Relaxed point defects in Mg4CdTe5 (P3m1)

Each is one defect in a periodic cell, named by the atoms that it adds and removes. Nearby atoms may have rearranged, and its site needn't be the most stable one. Unless it was free, the lattice is the bulk crystal's, which may come from another functional.

Cu in place of one Mg atom (Cd8CuMg31Te40, charge -1), relaxed in r2SCAN+rVV10:
80
Lattice="9.1393 0 0 4.5697 7.9149 0 0 0 37.2344" pbc="T T T"
Mg 0.014 0.011 0.024
Mg 4.584 0.012 0.023
Mg 2.3 3.969 0.023
Mg 6.868 3.969 0.022
Te 4.587 2.652 0.937
Te 9.156 2.653 0.933
Te 6.873 6.609 0.934
Te 11.44 6.609 0.935
Mg 4.558 2.625 3.757
Mg 9.128 2.629 3.752
Mg 6.846 6.581 3.753
Mg 11.41 6.581 3.755
Te 13.696 7.9 4.632
Te 6.84 3.942 4.65
Te 11.409 3.941 4.651
Te 9.125 7.899 4.651
Mg 0.017 0.011 7.464
Mg 4.585 0.012 7.486
Mg 2.3 3.969 7.486
Mg 6.876 3.972 7.486
Te 11.448 6.614 8.348
Te 9.161 2.645 8.353
Te 4.592 2.655 8.353
Te 6.869 6.614 8.353
Mg 4.561 2.627 11.196
Mg 9.128 2.569 11.199
Mg 6.799 6.605 11.2
Mg 11.454 6.604 11.192
Te 6.85 3.943 12.029
Te 11.401 3.944 12.018
Te 9.125 7.89 12.019
Te 13.691 7.892 12.145
Cu 0.021 0.013 14.765
Mg 6.931 4.001 14.866
Mg 11.397 3.987 14.856
Mg 9.155 7.884 14.856
Te 9.168 2.492 15.591
Te 6.748 6.695 15.59
Te 11.553 6.671 15.591
Te 4.598 2.661 15.656
Cd 9.107 2.592 18.367
Cd 6.808 6.573 18.367
Cd 11.416 6.576 18.361
Cd 4.534 2.603 18.46
Te 6.853 3.951 19.459
Te 11.394 3.957 19.459
Te 9.131 7.876 19.459
Te 13.7 7.904 19.485
Mg 0.02 0.02 22.232
Mg 4.59 0.013 22.214
Mg 2.301 3.98 22.214
Mg 6.878 3.978 22.212
Te 4.59 2.658 23.149
Te 9.161 2.663 23.17
Te 6.877 6.615 23.17
Te 11.445 6.616 23.171
Cd 4.529 2.608 25.953
Cd 9.098 2.611 25.971
Cd 6.816 6.564 25.971
Cd 11.382 6.564 25.972
Te 6.828 3.941 27.018
Te 11.406 3.941 27.017
Te 9.117 7.905 27.016
Te 13.687 7.902 27.015
Mg 0.018 0.016 29.793
Mg 4.588 0.017 29.795
Mg 2.304 3.973 29.795
Mg 6.872 3.973 29.796
Te 4.59 2.656 30.735
Te 9.16 2.657 30.734
Te 6.875 6.615 30.734
Te 11.445 6.614 30.734
Mg 4.554 2.622 33.525
Mg 9.123 2.622 33.525
Mg 6.838 6.58 33.525
Mg 11.408 6.58 33.525
Te 6.836 3.939 34.452
Te 11.406 3.939 34.452
Te 9.121 7.896 34.452
Te 13.69 7.896 34.452

Cu in place of one Mg atom (Cd8CuMg31Te40, charge +1, atomic moments summing to 1.3 μB), relaxed in r2SCAN+rVV10:
80
Lattice="9.1393 0 0 4.5697 7.9149 0 0 0 37.2344" pbc="T T T"
Mg 0.009 0.012 -0.001
Te 4.573 2.645 0.812
Te 11.426 6.603 0.842
Te 9.148 2.657 0.859
Te 6.869 6.602 0.856
Mg 4.558 2.628 3.638
Mg 9.131 2.631 3.672
Mg 6.85 6.585 3.67
Mg 11.411 6.584 3.66
Te 2.278 3.944 4.566
Te 6.835 3.941 4.565
Te 9.129 7.909 4.567
Te 13.696 7.9 4.566
Mg 0.015 0.015 7.371
Mg 4.588 0.017 7.373
Mg 2.304 3.973 7.372
Mg 6.868 3.972 7.371
Te 4.59 2.656 8.293
Te 9.159 2.658 8.286
Te 6.874 6.615 8.286
Te 11.444 6.613 8.291
Mg 4.557 2.626 11.083
Mg 9.126 2.626 11.078
Mg 6.842 6.583 11.078
Mg 11.412 6.583 11.082
Te 6.84 3.944 12.012
Te 11.409 3.943 12.012
Te 9.125 7.901 12.012
Te 13.695 7.902 12.012
Mg 0.021 0.019 14.794
Mg 4.589 0.021 14.792
Mg 2.307 3.974 14.793
Mg 6.872 3.974 14.793
Te 4.591 2.658 15.729
Te 9.161 2.66 15.714
Te 6.878 6.614 15.714
Te 11.445 6.615 15.713
Cd 4.515 2.594 18.539
Cd 9.086 2.603 18.519
Cd 6.809 6.549 18.52
Cd 11.372 6.552 18.518
Te 6.829 3.936 19.579
Te 11.391 3.939 19.58
Te 9.113 7.886 19.582
Te 13.684 7.895 19.556
Mg 0.045 0.033 22.331
Mg 4.607 0.026 22.369
Mg 2.319 3.987 22.366
Mg 6.896 3.986 22.366
Te 4.609 2.669 23.244
Te 9.181 2.655 23.276
Te 6.885 6.632 23.274
Te 11.482 6.635 23.268
Cd 4.538 2.601 26.056
Cd 9.101 2.578 26.09
Cd 6.8 6.551 26.088
Cd 11.406 6.56 26.079
Te 2.279 3.94 27.082
Te 6.84 3.929 27.081
Te 9.134 7.897 27.078
Te 4.581 7.907 27.247
Cu 0.055 0.047 29.827
Mg 4.612 0.051 29.875
Mg 2.328 3.994 29.882
Mg 6.903 3.991 29.877
Te 9.164 2.527 30.623
Te 6.761 6.685 30.622
Te 4.61 2.678 30.743
Te 11.596 6.709 30.66
Mg 4.542 2.614 33.539
Mg 9.096 2.582 33.455
Mg 6.788 6.573 33.456
Mg 11.434 6.59 33.491
Te 11.367 3.937 34.339
Te 9.101 7.859 34.332
Te 6.837 3.938 34.368
Te 13.686 7.894 34.424
Mg 6.866 3.968 37.186
Mg 11.417 3.968 37.171
Mg 9.14 7.91 37.167

Cu in place of one Mg atom (Cd8CuMg31Te40, atomic moments summing to 0.7 μB), relaxed in r2SCAN+rVV10:
80
Lattice="9.1393 0 0 4.5697 7.9149 0 0 0 37.2344" pbc="T T T"
Te 4.585 2.652 0.84
Te 9.159 2.66 0.867
Te 6.879 6.61 0.867
Te 11.437 6.609 0.854
Mg 4.559 2.628 3.641
Mg 9.131 2.63 3.66
Mg 6.848 6.585 3.66
Mg 11.411 6.583 3.652
Te 6.838 3.942 4.581
Te 11.415 3.944 4.583
Te 9.128 7.906 4.581
Te 13.694 7.9 4.579
Mg 0.017 0.016 7.376
Mg 4.587 0.017 7.378
Mg 2.303 3.974 7.378
Mg 6.871 3.973 7.377
Te 4.589 2.657 8.301
Te 9.159 2.657 8.299
Te 6.874 6.614 8.3
Te 11.444 6.615 8.3
Mg 4.555 2.625 11.096
Mg 9.125 2.625 11.096
Mg 6.84 6.583 11.096
Mg 11.41 6.583 11.096
Te 6.837 3.943 12.019
Te 11.407 3.942 12.019
Te 9.122 7.9 12.019
Te 13.691 7.899 12.02
Mg 0.014 0.014 14.818
Mg 4.585 0.015 14.816
Mg 2.3 3.972 14.815
Mg 6.868 3.972 14.815
Te 4.587 2.655 15.725
Te 9.157 2.657 15.718
Te 6.873 6.612 15.719
Te 11.441 6.612 15.721
Cd 9.1 2.611 18.547
Cd 6.82 6.561 18.548
Cd 11.382 6.562 18.549
Cd 4.528 2.605 18.554
Te 13.688 7.898 19.549
Te 6.832 3.94 19.563
Te 11.4 3.942 19.569
Te 9.118 7.896 19.57
Mg 0.025 0.018 22.334
Mg 4.588 0.016 22.363
Mg 2.302 3.97 22.361
Mg 6.872 3.969 22.356
Te 9.159 2.648 23.241
Te 4.589 2.655 23.242
Te 6.87 6.613 23.238
Te 11.458 6.619 23.241
Cd 4.543 2.608 26.075
Cd 9.096 2.563 26.069
Cd 6.778 6.568 26.065
Cd 11.428 6.575 26.065
Te 6.85 3.944 27.059
Te 11.411 3.948 27.061
Te 9.135 7.89 27.056
Te 0.018 0.001 27.214
Cu 0.04 0.027 29.793
Mg 4.6 0.03 29.852
Mg 2.305 3.984 29.859
Mg 6.913 3.99 29.858
Te 9.153 2.517 30.646
Te 6.756 6.671 30.643
Te 4.604 2.672 30.72
Te 11.586 6.697 30.679
Mg 9.116 2.599 33.436
Mg 6.811 6.584 33.438
Mg 4.56 2.625 33.505
Mg 11.436 6.595 33.473
Te 6.85 3.948 34.381
Te 11.391 3.943 34.363
Te 9.114 7.879 34.359
Te 13.698 7.903 34.422
Mg 0.018 0.015 37.201
Mg 4.582 0.007 37.156
Mg 2.294 3.972 37.159
Mg 6.874 3.973 37.171

In in place of one Mg atom (Cd8InMg31Te40, charge -1), relaxed in r2SCAN+rVV10:
80
Lattice="9.1393 0 0 4.5697 7.9149 0 0 0 37.2344" pbc="T T T"
Te 4.575 2.623 0.912
Te 9.147 2.576 0.917
Te 6.861 6.532 0.912
Te 11.423 6.546 0.909
Mg 4.546 2.603 3.674
Mg 9.118 2.585 3.679
Mg 6.833 6.54 3.674
Mg 11.4 6.549 3.671
Te 6.833 3.904 4.629
Te 11.395 3.912 4.626
Te 4.547 7.859 4.623
Te 9.112 7.875 4.613
Mg 0.018 0.007 7.396
Mg 4.584 0.015 7.39
Mg 2.301 3.971 7.4
Mg 6.872 3.965 7.402
Te 9.161 2.649 8.326
Te 4.588 2.654 8.33
Te 6.877 6.609 8.326
Te 11.441 6.614 8.325
Mg 4.553 2.642 11.118
Mg 9.126 2.637 11.11
Mg 6.842 6.594 11.11
Mg 11.41 6.6 11.111
Te 4.551 0 12.02
Te 6.841 3.956 12.021
Te 11.402 3.962 12.022
Te 13.695 7.913 12.022
Mg 4.581 0.066 14.819
Mg 9.155 0.067 14.822
Mg 6.879 4.026 14.822
Mg 11.427 4.031 14.823
Te 4.586 2.715 15.671
Te 9.158 2.705 15.714
Te 6.872 6.667 15.705
Te 11.44 6.674 15.702
Cd 4.552 2.706 18.512
Cd 9.118 2.677 18.574
Cd 6.839 6.667 18.557
Cd 11.401 6.66 18.554
Te 4.567 0.096 19.527
Te 6.84 4.033 19.512
Te 11.426 4.029 19.514
Te 9.132 0.055 19.553
Mg 6.834 4.076 22.332
Mg 11.458 4.08 22.334
Mg 9.162 0.106 22.395
Mg 4.593 0.164 22.358
Te 9.149 2.782 23.086
Te 6.904 6.713 23.168
Te 11.429 6.716 23.185
Te 4.579 2.784 23.286
Cd 9.161 2.85 25.947
Cd 6.846 6.728 26.038
Cd 11.514 6.763 26.048
Cd 4.566 2.778 26.197
Te 9.203 0.24 26.949
Te 4.61 0.104 27.034
Te 6.918 4.103 27.089
Te 11.406 4.132 27.11
In 4.54 5.872 28.979
Mg 4.558 0.054 29.856
Mg 7.132 3.858 29.983
Mg 11.201 3.882 30.003
Te 9.192 2.172 30.634
Te 4.585 2.724 30.726
Te 6.954 6.543 30.748
Te 11.281 6.546 30.799
Mg 9.131 2.49 33.338
Mg 4.542 2.562 33.487
Mg 6.829 6.488 33.481
Mg 11.356 6.507 33.522
Te 2.226 3.847 34.42
Te 6.869 3.827 34.402
Te 4.532 7.792 34.436
Te 9.08 7.851 34.474
Mg 2.271 3.904 37.172
Mg 6.876 3.895 37.158
Mg 4.575 7.852 37.177
Mg 9.133 7.887 37.22

In in place of one Mg atom (Cd18InMg71Te90, charge +1), relaxed in r2SCAN+rVV10:
180
Lattice="13.709 0 0 6.8545 11.8723 0 0 0 37.2344" pbc="T T T"
Mg 0.011 0.008 0.036
Mg 4.582 0.006 0.012
Mg 9.149 0.008 0.014
Mg 2.295 3.967 0.012
Mg 6.862 3.962 0.014
Mg 11.43 3.967 0.015
Mg 4.581 7.92 0.014
Mg 9.148 7.918 0.016
Mg 13.72 7.922 0.015
Te 4.576 2.644 0.898
Te 9.147 2.645 0.901
Te 13.718 2.652 0.901
Te 6.864 6.6 0.901
Te 11.434 6.604 0.902
Te 16.006 6.604 0.901
Te 9.153 10.557 0.903
Te 13.721 10.561 0.9
Te 18.286 10.559 0.904
Mg 4.561 2.63 3.705
Mg 9.13 2.628 3.707
Mg 13.699 2.632 3.709
Mg 6.844 6.587 3.707
Mg 11.416 6.587 3.708
Mg 15.984 6.586 3.707
Mg 9.132 10.543 3.71
Mg 13.7 10.545 3.706
Mg 18.269 10.543 3.711
Te 6.846 3.949 4.601
Te 11.414 3.949 4.602
Te 15.985 3.948 4.601
Te 9.13 7.905 4.603
Te 13.7 7.908 4.601
Te 18.268 7.905 4.603
Te 11.415 11.865 4.602
Te 15.985 11.862 4.603
Te 20.555 11.864 4.598
Mg 0.012 0.009 7.4
Mg 4.58 0.01 7.402
Mg 9.15 0.008 7.404
Mg 2.295 3.967 7.401
Mg 6.865 3.966 7.401
Mg 11.435 3.965 7.403
Mg 4.58 7.924 7.404
Mg 9.151 7.924 7.403
Mg 13.719 7.924 7.402
Te 4.58 2.649 8.307
Te 9.15 2.647 8.309
Te 13.721 2.645 8.307
Te 6.866 6.604 8.307
Te 11.436 6.603 8.308
Te 16.003 6.605 8.307
Te 9.149 10.563 8.307
Te 13.717 10.562 8.308
Te 18.292 10.564 8.308
Mg 4.559 2.628 11.103
Mg 9.13 2.627 11.103
Mg 13.7 2.627 11.102
Mg 6.844 6.585 11.103
Mg 11.415 6.585 11.103
Mg 15.982 6.585 11.102
Mg 9.13 10.543 11.103
Mg 13.697 10.543 11.102
Mg 18.27 10.543 11.103
Te 6.845 3.946 12.016
Te 11.416 3.946 12.016
Te 15.983 3.947 12.017
Te 9.13 7.904 12.016
Te 13.698 7.906 12.016
Te 18.266 7.904 12.015
Te 11.413 11.863 12.018
Te 15.983 11.86 12.016
Te 20.554 11.862 12.018
Mg 0.013 0.013 14.807
Mg 4.584 0.012 14.807
Mg 9.15 0.012 14.806
Mg 2.299 3.969 14.807
Mg 6.866 3.967 14.806
Mg 11.436 3.969 14.806
Mg 4.583 7.923 14.805
Mg 9.152 7.924 14.806
Mg 13.722 7.925 14.806
Te 4.582 2.649 15.709
Te 9.152 2.65 15.708
Te 13.722 2.651 15.705
Te 6.868 6.604 15.708
Te 11.437 6.607 15.708
Te 16.007 6.607 15.708
Te 9.152 10.564 15.702
Te 13.723 10.563 15.708
Te 18.291 10.563 15.699
Cd 4.551 2.619 18.528
Cd 9.118 2.62 18.527
Cd 13.69 2.623 18.524
Cd 6.835 6.576 18.526
Cd 11.407 6.579 18.526
Cd 15.975 6.577 18.527
Cd 9.125 10.533 18.522
Cd 13.691 10.534 18.526
Cd 18.257 10.533 18.518
Te 6.84 3.944 19.537
Te 11.409 3.945 19.533
Te 15.98 3.943 19.538
Te 9.126 7.901 19.532
Te 13.697 7.902 19.537
Te 18.265 7.903 19.534
Te 11.412 11.858 19.537
Te 15.982 11.858 19.535
Te 20.551 11.857 19.528
Mg 0.018 0.015 22.299
Mg 4.59 0.017 22.313
Mg 9.153 0.017 22.311
Mg 2.304 3.975 22.313
Mg 6.869 3.972 22.313
Mg 11.436 3.973 22.309
Mg 4.585 7.927 22.31
Mg 9.155 7.925 22.308
Mg 13.726 7.931 22.312
Te 13.725 2.65 23.213
Te 4.584 2.652 23.213
Te 9.154 2.653 23.21
Te 6.87 6.611 23.209
Te 11.441 6.611 23.21
Te 16.009 6.613 23.215
Te 9.153 10.569 23.213
Te 13.727 10.567 23.217
Te 18.301 10.571 23.215
Cd 4.555 2.62 26.022
Cd 9.108 2.623 26.019
Cd 13.692 2.698 26.018
Cd 6.833 6.563 26.017
Cd 11.414 6.583 26.02
Cd 15.974 6.588 26.025
Cd 9.187 10.498 26.018
Cd 13.697 10.527 26.027
Cd 18.202 10.502 26.017
Te 11.398 3.949 27.039
Te 2.284 3.955 27.046
Te 4.566 7.895 27.048
Te 9.122 7.888 27.039
Te 13.697 7.901 27.046
Te 11.425 11.862 27.047
Te 15.978 11.868 27.048
Te 20.558 11.865 26.984
Te 6.837 3.94 27.051
In 0.032 0.023 29.778
Mg 4.623 0.029 29.818
Mg 9.13 0.04 29.82
Mg 2.34 3.993 29.816
Mg 6.858 3.958 29.832
Mg 11.386 3.988 29.808
Mg 4.599 7.888 29.818
Mg 9.143 7.867 29.808
Mg 13.727 7.927 29.824
Te 4.576 2.642 30.75
Te 13.717 2.665 30.749
Te 6.868 6.594 30.75
Te 16.01 6.617 30.749
Te 9.16 10.547 30.747
Te 13.734 10.557 30.75
Te 18.306 10.568 30.747
Te 9.147 2.653 30.751
Te 11.447 6.61 30.75
Mg 4.56 2.626 33.549
Mg 6.844 6.577 33.549
Mg 9.123 2.629 33.55
Mg 13.698 2.627 33.601
Mg 11.419 6.586 33.554
Mg 15.981 6.591 33.551
Mg 9.127 10.539 33.6
Mg 13.703 10.535 33.551
Mg 18.279 10.546 33.6
Te 6.839 3.944 34.443
Te 11.41 3.947 34.438
Te 15.985 3.951 34.434
Te 4.563 7.903 34.437
Te 9.129 7.898 34.438
Te 13.699 7.902 34.444
Te 11.418 11.858 34.434
Te 15.987 11.861 34.436
Te 6.85 11.865 34.453

In in place of one Mg atom (Cd18InMg71Te90, atomic moments summing to 0.6 μB), relaxed in r2SCAN+rVV10:
180
Lattice="13.709 0 0 6.8545 11.8723 0 0 0 37.2344" pbc="T T T"
Mg 0.006 0.004 0.012
Mg 4.577 0.008 0.013
Mg 9.139 0.008 0.021
Mg 2.295 3.962 0.013
Mg 6.859 3.961 0.003
Mg 11.426 3.962 0.014
Mg 4.576 7.911 0.023
Mg 9.144 7.915 0.014
Mg 13.714 7.919 0.009
Te 4.578 2.644 0.924
Te 9.142 2.647 0.925
Te 13.716 2.645 0.922
Te 6.862 6.595 0.925
Te 11.432 6.601 0.924
Te 15.996 6.599 0.926
Te 9.147 10.557 0.922
Te 13.712 10.555 0.926
Te 18.284 10.557 0.924
Mg 4.556 2.625 3.711
Mg 9.122 2.627 3.714
Mg 13.692 2.626 3.714
Mg 6.839 6.579 3.714
Mg 11.409 6.583 3.712
Mg 15.977 6.581 3.714
Mg 9.126 10.537 3.713
Mg 13.693 10.539 3.714
Mg 18.261 10.538 3.716
Te 6.837 3.942 4.624
Te 11.407 3.945 4.62
Te 15.979 3.941 4.616
Te 9.123 7.899 4.621
Te 13.692 7.901 4.62
Te 18.263 7.899 4.62
Te 11.408 11.86 4.618
Te 15.977 11.861 4.62
Te 20.549 11.858 4.615
Mg 0.013 0.01 7.405
Mg 4.58 0.011 7.407
Mg 9.151 0.01 7.409
Mg 2.297 3.967 7.406
Mg 6.865 3.968 7.41
Mg 11.437 3.966 7.408
Mg 4.581 7.925 7.409
Mg 9.151 7.925 7.409
Mg 13.719 7.925 7.408
Te 4.581 2.649 8.317
Te 9.151 2.649 8.315
Te 13.722 2.648 8.316
Te 6.866 6.607 8.318
Te 11.435 6.605 8.315
Te 16.005 6.606 8.315
Te 9.151 10.563 8.317
Te 13.719 10.564 8.315
Te 18.294 10.565 8.316
Mg 4.556 2.625 11.105
Mg 9.125 2.625 11.105
Mg 13.695 2.626 11.105
Mg 6.841 6.583 11.106
Mg 11.41 6.582 11.104
Mg 15.979 6.582 11.104
Mg 9.127 10.54 11.106
Mg 13.695 10.54 11.104
Mg 18.267 10.54 11.106
Te 6.839 3.944 12.013
Te 11.409 3.944 12.014
Te 15.98 3.944 12.015
Te 9.127 7.902 12.014
Te 13.693 7.901 12.014
Te 18.263 7.9 12.014
Te 11.411 11.86 12.016
Te 15.98 11.858 12.014
Te 20.551 11.86 12.016
Mg 0.014 0.012 14.807
Mg 4.583 0.012 14.807
Mg 9.151 0.012 14.806
Mg 2.299 3.97 14.807
Mg 6.868 3.968 14.805
Mg 11.437 3.969 14.806
Mg 4.583 7.925 14.807
Mg 9.153 7.925 14.806
Mg 13.722 7.926 14.806
Te 4.584 2.651 15.699
Te 9.153 2.651 15.699
Te 13.723 2.651 15.697
Te 6.869 6.606 15.699
Te 11.438 6.607 15.698
Te 16.006 6.609 15.699
Te 9.153 10.564 15.698
Te 13.722 10.564 15.7
Te 18.292 10.565 15.695
Cd 4.549 2.617 18.525
Cd 9.114 2.617 18.524
Cd 13.687 2.619 18.526
Cd 6.831 6.571 18.524
Cd 11.402 6.576 18.523
Cd 15.971 6.576 18.524
Cd 9.119 10.531 18.526
Cd 13.689 10.53 18.525
Cd 18.256 10.532 18.523
Te 6.838 3.941 19.525
Te 11.404 3.944 19.514
Te 15.982 3.946 19.516
Te 9.123 7.896 19.515
Te 13.693 7.898 19.521
Te 18.263 7.899 19.516
Te 11.415 11.857 19.516
Te 15.977 11.858 19.517
Te 20.548 11.857 19.521
Mg 0.018 0.017 22.316
Mg 4.597 0.019 22.305
Mg 9.148 0.017 22.307
Mg 2.309 3.982 22.304
Mg 6.871 3.974 22.318
Mg 11.431 3.98 22.303
Mg 4.583 7.923 22.306
Mg 9.157 7.921 22.304
Mg 13.724 7.931 22.313
Te 4.586 2.655 23.204
Te 9.156 2.653 23.205
Te 13.725 2.674 23.161
Te 6.87 6.615 23.205
Te 11.441 6.612 23.206
Te 16.008 6.615 23.208
Te 9.171 10.561 23.163
Te 13.727 10.567 23.209
Te 18.285 10.562 23.167
Cd 4.542 2.613 26.033
Cd 9.115 2.612 26.035
Cd 13.687 2.664 25.985
Cd 6.827 6.574 26.035
Cd 11.398 6.574 26.034
Cd 15.974 6.579 26.037
Cd 9.152 10.511 25.987
Cd 13.691 10.53 26.037
Cd 18.23 10.519 25.993
Te 20.552 11.863 26.857
Te 6.834 3.939 27.037
Te 11.407 3.938 27.035
Te 15.977 3.946 27.038
Te 9.117 7.903 27.035
Te 13.691 7.896 27.037
Te 18.266 7.91 27.041
Te 11.409 11.852 27.035
Te 15.986 11.855 27.042
Mg 4.602 0.009 29.826
Mg 9.098 0.005 29.834
Mg 2.307 3.977 29.829
Mg 6.861 3.961 29.832
Mg 11.418 3.975 29.829
Mg 4.553 7.879 29.833
Mg 9.155 7.893 29.828
Mg 13.714 7.918 29.833
In 20.537 11.845 29.818
Te 4.577 2.642 30.734
Te 9.146 2.639 30.736
Te 6.858 6.601 30.736
Te 11.433 6.596 30.739
Te 15.986 6.59 30.747
Te 13.701 10.548 30.747
Te 13.722 2.772 30.803
Te 9.275 10.489 30.806
Te 18.111 10.46 30.828
Mg 4.549 2.618 33.53
Mg 9.116 2.617 33.533
Mg 6.832 6.572 33.533
Mg 11.405 6.574 33.533
Mg 15.967 6.57 33.538
Mg 13.682 10.531 33.537
Mg 13.684 2.632 33.58
Mg 9.132 10.521 33.582
Mg 18.231 10.516 33.606
Te 6.832 3.935 34.444
Te 20.54 11.849 34.447
Te 2.271 3.933 34.459
Te 11.389 3.941 34.46
Te 4.547 7.87 34.471
Te 9.116 7.878 34.459
Te 13.685 7.894 34.452
Te 11.406 11.861 34.46
Te 15.953 11.862 34.469

Al in place of one Cd atom (AlCd7Mg32Te40, charge +1), relaxed in r2SCAN+rVV10:
80
Lattice="9.1393 0 0 4.5697 7.9149 0 0 0 37.2344" pbc="T T T"
Mg 9.158 0.047 0.009
Mg 6.871 4.011 0.009
Mg 11.444 4.011 -0.002
Te 4.59 2.686 0.864
Te 9.162 2.692 0.873
Te 6.884 6.653 0.872
Te 11.436 6.652 0.865
Mg 4.559 2.637 3.677
Mg 9.132 2.642 3.686
Mg 6.849 6.602 3.685
Mg 11.412 6.599 3.678
Te 4.56 0 4.585
Te 6.839 3.957 4.576
Te 11.415 3.958 4.581
Te 13.695 7.913 4.578
Mg 0.016 0.01 7.378
Mg 4.588 0.011 7.383
Mg 2.303 3.969 7.38
Mg 6.871 3.968 7.377
Te 4.59 2.652 8.295
Te 9.16 2.651 8.29
Te 6.875 6.609 8.292
Te 11.445 6.609 8.296
Mg 4.549 2.611 11.079
Mg 9.119 2.612 11.076
Mg 6.835 6.57 11.077
Mg 11.401 6.57 11.082
Te 6.831 3.93 12.007
Te 11.4 3.929 12.01
Te 9.114 7.887 12.02
Te 13.685 7.885 12.007
Mg 4.574 0.005 14.796
Mg 2.291 3.962 14.782
Mg 6.854 3.962 14.779
Mg 4.575 7.91 14.778
Te 4.576 2.649 15.716
Te 9.145 2.64 15.692
Te 6.859 6.598 15.713
Te 11.434 6.599 15.714
Cd 4.523 2.613 18.516
Cd 9.09 2.6 18.48
Cd 6.794 6.552 18.514
Cd 11.386 6.558 18.516
Te 9.105 7.893 19.523
Te 6.84 3.929 19.575
Te 11.381 3.931 19.565
Te 13.681 7.912 19.579
Mg 0.033 0.006 22.335
Mg 4.583 0.022 22.264
Mg 2.3 3.979 22.316
Mg 6.876 3.985 22.329
Te 4.59 2.658 23.199
Te 6.892 6.619 23.238
Te 11.437 6.623 23.2
Te 9.163 2.657 23.429
Cd 4.55 2.506 25.979
Cd 6.837 6.58 26.035
Cd 11.324 6.615 25.982
Al 9.16 2.652 26.068
Te 9.107 0.153 26.974
Te 6.964 3.853 26.976
Te 11.337 3.899 26.97
Te 9.107 7.879 27.122
Mg 9.169 0.082 29.847
Mg 4.602 0.051 29.943
Mg 6.915 3.989 29.851
Mg 11.421 3.99 29.854
Te 4.601 2.72 30.682
Te 6.865 6.636 30.687
Te 11.482 6.633 30.685
Te 9.172 2.688 30.757
Mg 4.568 2.682 33.53
Mg 6.844 6.619 33.529
Mg 11.436 6.621 33.529
Mg 9.133 2.665 33.593
Te 4.566 0.028 34.364
Te 9.136 0.019 34.42
Te 6.842 3.989 34.418
Te 11.422 3.987 34.408
Mg 4.586 0.052 37.197

Al in place of one Cd atom (AlCd7Mg32Te40, charge -1), relaxed in r2SCAN+rVV10:
80
Lattice="9.1393 0 0 4.5697 7.9149 0 0 0 37.2344" pbc="T T T"
Te 4.589 2.69 0.892
Te 9.155 2.703 0.896
Te 6.87 6.659 0.9
Te 11.44 6.655 0.894
Mg 4.552 2.629 3.673
Mg 9.122 2.638 3.676
Mg 6.839 6.594 3.679
Mg 11.407 6.591 3.675
Te 11.407 3.949 4.614
Te 6.832 3.95 4.612
Te 9.122 7.906 4.619
Te 13.688 7.91 4.612
Mg 0.016 0.002 7.405
Mg 4.586 0.002 7.415
Mg 2.299 3.958 7.408
Mg 6.87 3.96 7.406
Te 4.589 2.643 8.326
Te 9.157 2.641 8.33
Te 6.872 6.598 8.328
Te 11.445 6.598 8.328
Mg 4.551 2.585 11.131
Mg 9.119 2.58 11.137
Mg 6.835 6.537 11.135
Mg 11.412 6.538 11.133
Te 2.263 3.896 12.035
Te 6.831 3.895 12.039
Te 4.551 7.854 12.042
Te 9.121 7.854 12.023
Mg 9.154 7.838 14.841
Mg 2.297 3.88 14.859
Mg 6.862 3.877 14.863
Mg 4.583 7.84 14.867
Te 4.581 2.553 15.737
Te 9.154 2.565 15.731
Te 6.877 6.521 15.721
Te 11.435 6.522 15.73
Cd 4.524 2.461 18.611
Cd 9.103 2.502 18.607
Cd 6.846 6.457 18.589
Cd 11.389 6.458 18.598
Te 6.818 3.828 19.544
Te 4.563 7.782 19.534
Te 2.268 3.832 19.564
Te 9.128 7.766 19.634
Mg 2.237 3.817 22.396
Mg 6.84 3.814 22.374
Mg 4.553 7.798 22.379
Mg 9.106 7.743 22.505
Te 4.544 2.508 23.231
Te 9.107 2.516 23.246
Te 6.791 6.441 23.31
Te 11.437 6.461 23.314
Al 9.196 4.689 25.241
Cd 4.55 2.535 26.113
Cd 11.682 6.742 26.239
Cd 6.463 6.526 26.271
Te 9.147 0.562 26.916
Te 6.96 3.804 26.904
Te 2.343 4.028 26.977
Te 9.097 7.773 26.988
Mg 9.169 0.141 29.626
Mg 4.603 0.087 29.732
Mg 6.911 4.042 29.663
Mg 11.48 4.066 29.726
Te 6.86 6.689 30.64
Te 4.63 2.734 30.678
Te 9.193 2.762 30.7
Te 11.487 6.713 30.674
Mg 4.571 2.684 33.436
Mg 9.136 2.703 33.443
Mg 6.837 6.646 33.403
Mg 11.433 6.653 33.431
Te 4.558 0.036 34.391
Te 9.137 0.057 34.406
Te 6.844 4.014 34.406
Te 11.427 4.01 34.404
Mg 4.582 0.052 37.162
Mg 9.154 0.062 37.175
Mg 6.867 4.021 37.174
Mg 11.443 4.015 37.172
